Relaxed point defects in Mg2CdS3 (Cmc21)

Each is one defect in a periodic cell, named by the atoms that it adds and removes. Nearby atoms may have rearranged, and its site needn't be the most stable one. Unless it was free, the lattice is the bulk crystal's, which may come from another functional.

One interstitial Cd atom (Cd9Mg16S24, charge +2), relaxed in r2SCAN:
49
Lattice="0 -7.0453 6.5722 0 -7.0453 -6.5722 12.2013 0 0" pbc="T T T"
S 8.189 -8.403 -4.164
S 4.047 -8.165 -4.175
S 2.103 -4.66 -4.164
S 12.156 -8.277 -4.065
S 10.013 -4.629 -4.071
S 6.189 -4.731 -3.98
Mg 2.051 -9.35 -3.368
Mg 8.156 -6.172 -3.443
Mg 10.192 -9.479 -3.262
Cd 6.029 -9.443 -3.254
Mg 4.057 -5.869 -3.333
Cd 0.012 -5.841 -3.321
Cd 8.071 -3.569 -2.214
S 2.101 -9.464 -0.931
S 3.972 -5.906 -0.898
S 8.192 -5.881 -0.898
S 2.115 -2.393 -0.873
S 10.077 -2.427 -0.946
S 4.02 -12.961 -0.821
S 8.198 -12.959 -0.787
S 10.116 -9.409 -0.815
S 0.015 -5.79 -0.783
S 6.147 -2.343 -0.841
S 12.171 -12.828 -0.731
S 6.086 -9.296 -0.703
Cd 0.068 -8.227 -0.098
Mg 3.986 -8.201 -0.096
Mg 2.047 -11.732 -0.037
Cd 6.096 -11.741 -0.028
Mg 10.134 -11.705 0.001
Mg 8.155 -8.242 -0.011
Mg 2.046 -4.687 -0.022
Mg 10.224 -4.734 0.045
Mg 4.05 -1.168 -0.038
Cd 0.097 -1.145 -0.021
Mg 8.163 -1.147 0.004
Cd 5.979 -4.811 0.102
S 3.848 -8.074 2.354
S 2.107 -4.599 2.412
S 0.121 -8.192 2.463
S 8.203 -8.228 2.474
S 10.101 -4.713 2.458
S 6.105 -4.833 2.599
Cd 5.865 -9.203 3.049
Mg 10.358 -9.281 3.101
Mg 2.037 -9.434 3.263
Mg 8.168 -5.902 3.338
Cd 0.052 -5.784 3.287
Mg 3.995 -5.823 3.311

S in place of one Cd atom (Cd7Mg16S25, charge +3, atomic moments summing to 0.6 μB), loosely relaxed in r2SCAN:
48
Lattice="0 -7.0453 6.5722 0 -7.0453 -6.5722 12.2013 0 0" pbc="T T T"
S 8.203 -8.132 -4.177
S 4.058 -8.234 -4.134
S 5.992 -4.732 -4.075
S 1.879 -4.952 -3.887
S 0.194 -7.938 -3.832
Cd 6.17 -9.424 -3.308
Mg 10.047 -9.371 -3.312
Mg 7.986 -5.885 -3.291
Mg 4.195 -6.054 -3.165
S 0.155 -5.963 -3.196
Mg 2.278 -9.469 -3.143
S 0.122 -5.902 -1.094
S 8.16 -12.958 -0.913
S 10.084 -9.396 -0.898
S 8.206 -5.919 -0.874
S 3.961 -12.991 -0.831
S 6.107 -9.338 -0.764
S 4.039 -5.967 -0.772
S 2.069 -2.376 -0.775
S 10.132 -2.342 -0.801
S 12.128 -12.78 -0.698
S 2.152 -9.505 -0.719
S 6.11 -2.31 -0.736
Cd 0.003 -1.107 -0.171
Mg 2.027 -11.832 -0.056
Cd 6.073 -11.771 -0.074
Mg 10.029 -11.698 -0.102
Mg 10.067 -4.642 -0.092
Cd 0.001 -8.479 0.02
Mg 8.116 -8.205 -0.031
Cd 6.138 -4.718 0.02
Mg 2.214 -4.645 0.02
Mg 4.096 -1.181 -0.01
Mg 8.112 -1.135 -0.043
Mg 4.115 -8.253 0.082
S 10.164 -4.592 2.347
S 9.815 -11.491 2.371
S 8.173 -8.191 2.412
S 2.058 -4.636 2.444
S 3.946 -8.247 2.505
S 12.195 -8.226 2.533
S 6.093 -4.809 2.551
Mg 8.179 -5.855 3.214
Cd 6.091 -9.363 3.306
Mg 10.135 -9.233 3.341
Mg 4.037 -5.914 3.281
Cd 12.178 -5.787 3.313
Mg 1.983 -9.313 3.381

Mg in place of one S atom (Cd8Mg17S23, charge -4), relaxed in r2SCAN:
48
Lattice="0 -7.0453 6.5722 0 -7.0453 -6.5722 12.2013 0 0" pbc="T T T"
S 12.07 -8.511 -4.294
Mg 0.591 -4.917 -4.207
S 8.17 -8.115 -4.144
S 4.122 -7.972 -4.139
S 10.133 -4.736 -4.125
S 6.024 -4.738 -3.999
Mg 3.445 -5.53 -3.579
Mg 2.076 -9.181 -3.511
Cd 6.068 -9.341 -3.306
Mg 10.106 -9.346 -3.271
Mg 8.12 -5.82 -3.324
Cd 1.062 -6.679 -2.179
S 0.02 -12.815 -1.09
S 2.28 -9.394 -1.063
S 4.186 -12.906 -1.021
S 8.187 -5.857 -0.868
S 3.959 -5.793 -0.943
S 10.026 -2.394 -0.899
S 8.253 -12.902 -0.79
S 10.112 -9.364 -0.848
S 6.119 -2.191 -0.781
S 6.168 -9.235 -0.714
S 2.228 -2.223 -0.735
Cd 12.197 -1.088 -0.231
Mg 2.148 -11.794 -0.073
Mg 4.058 -8.103 -0.122
Cd 6.05 -4.662 -0.081
Cd 6.134 -11.68 0.041
Mg 10.322 -11.674 -0.038
Mg 8.236 -8.147 -0.005
S 12.165 -5.813 0.028
Mg 2.02 -4.535 -0.033
Mg 8.171 -1.124 -0.009
Mg 4.123 -0.99 0.036
Mg 10.118 -4.622 0.051
Cd 0.271 -9.707 0.708
S 3.954 -8.158 2.338
S 2.288 -4.474 2.411
S 8.242 -8.184 2.454
S 6.139 -4.759 2.49
S 9.851 -4.548 2.478
Cd 12.198 -5.688 2.792
S 0.078 -8.203 2.868
Mg 4.081 -5.866 3.141
Mg 10.254 -9.459 3.236
Cd 6.045 -9.33 3.201
Mg 8.107 -5.907 3.343
Mg 2.092 -9.635 3.373

Cd in place of one S atom (Cd9Mg16S23, charge +1, atomic moments summing to 0.4 μB), relaxed in r2SCAN:
48
Lattice="0 -7.0453 6.5722 0 -7.0453 -6.5722 12.2013 0 0" pbc="T T T"
S 8.172 -8.178 -4.097
S 4.005 -8.119 -4.142
S 10.111 -4.66 -4.071
S 12.139 -8.133 -3.965
S 6.1 -4.763 -4.001
Mg 1.99 -9.226 -3.377
Cd 6.094 -9.376 -3.279
Mg 8.17 -5.884 -3.278
Mg 10.14 -9.342 -3.239
Mg 4.197 -5.942 -3.134
Cd 0.093 -5.648 -3.035
Mg 2.186 -11.706 -1.265
S 2.059 -9.326 -0.934
S 8.241 -12.952 -0.789
S 10.073 -9.449 -0.796
S 8.213 -5.924 -0.831
S 10.099 -2.381 -0.793
S 0.088 -12.806 -0.683
S 6.088 -9.324 -0.723
S 3.976 -5.907 -0.726
S 2.083 -2.423 -0.683
S 6.118 -2.284 -0.729
S 12.177 -5.807 -0.482
Cd 6.13 -11.761 0.003
Mg 4.03 -8.268 0.001
Cd 12.143 -8.287 0.035
Mg 8.137 -8.207 0.026
Cd 6.149 -4.711 -0.022
Mg 4.085 -1.176 -0.014
Mg 8.151 -1.156 0.032
Mg 10.18 -11.731 0.058
Mg 10.099 -4.666 0.072
Cd 12.154 -1.171 0.067
Mg 2.03 -4.715 0.164
Cd 1.993 -11.849 1.644
S 3.926 -8.33 2.448
S 8.19 -8.152 2.476
S 6.136 -4.754 2.522
S 10.076 -4.606 2.519
S 12.186 -8.367 2.608
S 2.108 -4.656 2.694
Mg 4.185 -6.012 3.14
Cd 6.122 -9.368 3.296
Mg 10.092 -9.43 3.331
Mg 8.15 -5.865 3.342
Cd 12.062 -5.93 3.268
Mg 1.984 -9.376 3.481
S 4.16 -6.006 5.573
